Lu2SnCl2 (P-3m1)

The starting structure is a guess, made by putting other elements into a structure that a learned potential had relaxed, and scaling its cell.

The geometry is from r2SCAN+D3(BJ) (VASP, 500 eV cutoff) under symmetry constraints. Single-point runs followed with the hybrid HSE06+D3(BJ) (VASP) and GAM (VASP). Values from rev-vdW-DF2 (VASP) follow a separate relaxation.

Computing times, on virtual CPUs of a shared Intel Xeon server
Method | k-points | One run
r2SCAN+D3(BJ) (VASP) | 10×10×4 | not given
r2SCAN+D3(BJ) (GPAW) | 10×10×4 | 2.5 min on 8 CPUs
rev-vdW-DF2 (VASP) | 10×10×4 | not given
GAM (VASP) | 10×10×4 | not given
r2SCAN (GPAW) | 10×10×4 | 3.3 min on 6 CPUs
HSE06+D3(BJ) (VASP) | 10×10×4 | not given
One run is the wall time to compute the 5-atom cell from scratch, at fixed geometry with those k-points, plus any analysis of its bands, orbitals and charges, which differs between methods. HSE06+D3(BJ) (VASP) takes its exact exchange from every second k-point along each axis.

HSE06+D3(BJ) tends to make a metal's bands too wide and its moments too large, so a GGA is often nearer to measurement. GAM is a nonseparable gradient functional of the Minnesota family, made for molecules, including those with transition metals. The density of states is a broadened average over interpolated bands, and can be 20% or more from the value at the Fermi level itself.

data_Lu2SnCl2
_symmetry_space_group_name_H-M 'P-3m1'
_symmetry_Int_Tables_number 164
_cell_length_a 4.103
_cell_length_b 4.103
_cell_length_c 9.151
_cell_angle_alpha 90
_cell_angle_beta 90
_cell_angle_gamma 120
loop_
_atom_site_label
_atom_site_fract_x
_atom_site_fract_y
_atom_site_fract_z
Cl1 0.6667 0.3333 0.3489
Sn1 0 0 0
Lu1 0.3333 0.6667 0.1889

At 0 K, local-orbital optB88-vdW in the program SIESTA finds no imaginary vibration at the zone centre.

Property | r2SCAN+D3(BJ) | HSE06+D3(BJ) | rev-vdW-DF2 | GAM
Formation energy (eV/atom) | −1.624 | n/a | −1.464 | n/a
Volume per atom (Å³) | 26.69 | n/a | 26.54 | n/a
Density of states at E_F (states/eV per atom) | 0.16 | 0.09 | 0.25 | 0.27

It has no band gap in r2SCAN+D3(BJ), and the states at the Fermi level are mainly Lu d and Sn p. It has none in HSE06+D3(BJ) either. LDA in the program GPAW disagrees on the volume per atom, giving 24.59 Å³.